Relaxed structures: Pm-3m KMnF3(100) on Fd-3m Ge(100)

1 cell of KMnF3(100) on 2 of Ge(100), with [01-1] along [001]; the film is strained by −3.7% and −3.7% in the plane and +3.6% along its normal. The learned potential PET-MAD placed the film on the substrate, for up to three pairs of terminations. DFT then relaxed up to 6 Å on each side of the interface, with the rest of the substrate held and the rest of the film rigid, and the same atoms of each slab alone.

The interface (30 F, 32 Ge, 4 H, 10 K and 10 Mn atoms), relaxed in r2SCAN+rVV10:
86
Lattice="4.0008 4.0008 0 -4.0008 4.0008 0 0 0 57.6" pbc="T T F"
H -1.188 2.007 7.144
H 1.194 2.016 7.139
H -1.188 6.008 7.144
H 1.194 6.016 7.139
Ge 0.005 2.009 8.084
Ge 0.005 6.01 8.084
Ge 0.003 0.008 9.461
Ge 0.003 4.009 9.461
Ge -1.997 4.005 10.87
Ge 2.004 4.005 10.87
Ge -2 2.005 12.291
Ge 2.001 2.005 12.291
Ge 0 2 13.708
Ge 0 6.001 13.708
Ge 0 0 15.122
Ge 0 4.001 15.122
Ge -2 4.001 16.537
Ge 2 4.001 16.537
Ge -2 2 17.951
Ge 2 2 17.951
Ge 0 2 19.366
Ge 0 6.001 19.366
Ge 0 0 20.78
Ge 0 4.001 20.78
Ge -2 4.001 22.195
Ge 2 4.001 22.195
Ge -2 2 23.609
Ge 2 2 23.609
Ge 0.001 6.001 24.962
Ge -0.007 2 25.083
Ge -0.019 4.089 26.439
Ge -0.019 7.913 26.439
Ge -2.012 3.937 27.886
Ge 1.989 4.065 27.886
Ge 1.072 2 28.934
Ge -1.45 2 29.312
F 1.492 2 30.901
Mn -0.843 1.991 31.857
Mn -0.702 5.992 31.951
F -0.657 3.989 32.118
F 3.365 3.995 32.105
F 1.228 5.982 32.495
F -0.486 1.989 34.001
F -1.109 5.996 34.014
K -2.783 3.972 34.117
K 1.214 4.007 34.124
F 1.19 5.982 36.021
Mn -0.792 1.992 36.133
F -0.822 3.993 36.158
F 3.204 3.993 36.161
Mn -0.826 5.994 36.159
F 1.189 2.006 36.377
F -0.832 1.995 38.286
K -2.832 3.995 38.286
K 1.168 3.995 38.286
F -0.832 5.996 38.286
Mn -0.832 1.995 40.437
F 1.168 1.995 40.437
F -0.832 3.995 40.437
F 3.169 3.995 40.437
Mn -0.832 5.996 40.437
F 1.168 5.996 40.437
F -0.832 1.995 42.588
K -2.832 3.995 42.588
K 1.168 3.995 42.588
F -0.832 5.996 42.588
Mn -0.832 1.995 44.74
F 1.168 1.995 44.74
F -0.832 3.995 44.74
F 3.169 3.995 44.74
Mn -0.832 5.996 44.74
F 1.168 5.996 44.74
K -2.834 3.993 46.733
K 1.167 3.993 46.731
F -0.833 1.993 46.768
F -0.833 5.994 46.769
Mn -0.835 1.994 48.81
F 1.166 1.992 48.767
F -0.835 3.995 48.766
F 3.166 3.995 48.768
Mn -0.836 5.995 48.81
F 1.166 5.992 48.767
K -2.833 3.994 50.658
K 1.165 3.993 50.657
F -0.837 1.994 50.814
F -0.837 5.993 50.815

The strained slab of Pm-3m KMnF3(100) alone (30 F, 10 K and 10 Mn atoms), relaxed in r2SCAN+rVV10:
50
Lattice="4.0008 4.0008 0 -4.0008 4.0008 0 0 0 32" pbc="T T F"
Mn -1.067 1.984 6.525
F -1.067 3.984 6.548
F 2.934 3.984 6.548
Mn -1.067 5.984 6.525
F 0.934 1.984 6.551
F 0.934 5.984 6.552
F -1.065 1.983 8.599
K -3.066 3.984 8.59
K 0.935 3.983 8.59
F -1.065 5.984 8.599
Mn -1.063 1.982 10.701
F 0.938 1.982 10.71
F -1.063 3.983 10.711
F 2.938 3.983 10.711
Mn -1.063 5.983 10.701
F 0.938 5.983 10.71
F -1.059 1.982 12.793
K -3.06 3.982 12.793
K 0.941 3.982 12.793
F -1.059 5.982 12.793
Mn -1.059 1.982 14.944
F 0.941 1.982 14.944
F -1.059 3.982 14.944
F 2.941 3.982 14.944
Mn -1.059 5.982 14.944
F 0.941 5.983 14.944
F -1.059 1.982 17.095
K -3.06 3.982 17.095
K 0.941 3.982 17.095
F -1.059 5.982 17.095
Mn -1.059 1.982 19.246
F 0.941 1.982 19.246
F -1.059 3.982 19.246
F 2.941 3.982 19.246
Mn -1.059 5.982 19.246
F 0.941 5.983 19.246
K -3.062 3.98 21.239
K 0.939 3.98 21.237
F -1.06 1.98 21.274
F -1.06 5.981 21.275
Mn -1.063 1.981 23.317
F 0.938 1.979 23.273
F -1.063 3.982 23.273
F 2.938 3.982 23.274
Mn -1.063 5.982 23.317
F 0.938 5.979 23.274
K -3.061 3.981 25.165
K 0.938 3.98 25.164
F -1.064 1.981 25.321
F -1.064 5.98 25.322

The interface (30 F, 32 Ge, 4 H, 10 K and 10 Mn atoms), relaxed in r2SCAN+rVV10:
86
Lattice="4.0008 4.0008 0 -4.0008 4.0008 0 0 0 57.6" pbc="T T F"
H -1.188 2.007 6.986
H 1.194 2.016 6.981
H -1.188 6.008 6.986
H 1.194 6.016 6.981
Ge 0.005 2.009 7.925
Ge 0.005 6.01 7.925
Ge 0.003 0.008 9.303
Ge 0.003 4.009 9.303
Ge -1.997 4.005 10.712
Ge 2.004 4.005 10.712
Ge -2 2.005 12.133
Ge 2.001 2.005 12.133
Ge 0 2 13.549
Ge 0 6.001 13.549
Ge 0 0 14.964
Ge 0 4.001 14.964
Ge -2 4.001 16.378
Ge 2 4.001 16.378
Ge -2 2 17.793
Ge 2 2 17.793
Ge 0 2 19.207
Ge 0 6.001 19.207
Ge 0 0 20.622
Ge 0 4.001 20.622
Ge -2 4.001 22.036
Ge 2 4.001 22.036
Ge -2 2 23.451
Ge 2 2 23.451
Ge -0.001 6.001 24.81
Ge 0.015 2 24.924
Ge 0.045 4.083 26.287
Ge 0.046 7.919 26.287
Ge 2.044 3.939 27.732
Ge -1.957 4.066 27.733
Ge -1.015 2.002 28.83
Ge 1.514 2.004 29.178
F -1.368 2 30.83
K -2.951 3.959 31.595
K 1.049 4.061 31.596
F -0.614 5.999 31.856
F 1.069 2.376 33.705
F -1.319 3.936 33.793
Mn -0.89 5.973 33.82
Mn -0.892 1.984 33.94
F 3.481 4.021 33.883
F 1.141 5.6 34.082
F -0.785 1.988 36.018
K -2.876 3.92 36.021
F -0.953 5.946 35.984
K 1.147 3.928 36.061
Mn -0.866 1.946 38.141
F 1.134 1.946 38.141
F -0.866 3.946 38.141
F 3.135 3.946 38.141
Mn -0.866 5.947 38.141
F 1.134 5.947 38.141
F -0.866 1.946 40.292
K -2.867 3.946 40.292
K 1.134 3.946 40.292
F -0.866 5.947 40.292
Mn -0.866 1.946 42.443
F 1.134 1.946 42.443
F -0.866 3.946 42.443
F 3.135 3.946 42.443
Mn -0.866 5.947 42.443
F 1.134 5.947 42.443
F -0.866 1.946 44.595
K -2.867 3.946 44.595
K 1.134 3.946 44.595
F -0.866 5.947 44.595
Mn -0.869 1.948 46.611
F 1.131 1.941 46.62
F -0.865 3.947 46.62
F 3.128 3.948 46.619
Mn -0.869 5.948 46.611
F 1.132 5.95 46.621
F -0.869 1.944 48.642
F -0.871 5.947 48.639
K 1.134 3.947 48.702
K -2.868 3.952 48.7
Mn -0.871 1.948 50.636
Mn -0.87 5.949 50.635
F 1.129 1.947 50.707
F -0.87 3.949 50.71
F 3.125 3.947 50.711
F 1.133 5.949 50.707

The strained slab of Pm-3m KMnF3(100) alone (30 F, 10 K and 10 Mn atoms), relaxed in r2SCAN+rVV10:
50
Lattice="4.0008 4.0008 0 -4.0008 4.0008 0 0 0 32" pbc="T T F"
F -0.813 1.968 6.416
F -0.814 5.966 6.416
K -2.813 3.967 6.621
K 1.187 3.966 6.621
Mn -0.812 1.967 8.52
Mn -0.812 5.968 8.52
F 1.189 1.959 8.597
F -0.805 3.967 8.598
F 3.181 3.967 8.594
F 1.188 5.973 8.595
F -0.809 1.968 10.649
F -0.808 5.97 10.649
K -2.808 3.969 10.689
K 1.192 3.969 10.689
Mn -0.805 1.97 12.754
F 1.196 1.97 12.754
F -0.805 3.971 12.754
F 3.196 3.971 12.754
Mn -0.805 5.971 12.754
F 1.196 5.971 12.754
F -0.805 1.97 14.905
K -2.805 3.971 14.905
K 1.196 3.971 14.905
F -0.805 5.971 14.905
Mn -0.805 1.97 17.056
F 1.196 1.97 17.056
F -0.805 3.971 17.056
F 3.196 3.971 17.056
Mn -0.805 5.971 17.056
F 1.196 5.971 17.056
F -0.805 1.97 19.207
K -2.805 3.971 19.207
K 1.196 3.971 19.207
F -0.805 5.971 19.207
Mn -0.808 1.972 21.224
F 1.193 1.966 21.233
F -0.804 3.972 21.232
F 3.189 3.973 21.231
Mn -0.807 5.973 21.224
F 1.193 5.975 21.233
F -0.808 1.969 23.255
K -2.807 3.976 23.313
K 1.195 3.971 23.315
F -0.809 5.971 23.252
Mn -0.809 1.973 25.249
Mn -0.809 5.973 25.248
F 1.19 1.972 25.32
F -0.809 3.974 25.323
F 3.187 3.971 25.323
F 1.194 5.973 25.32
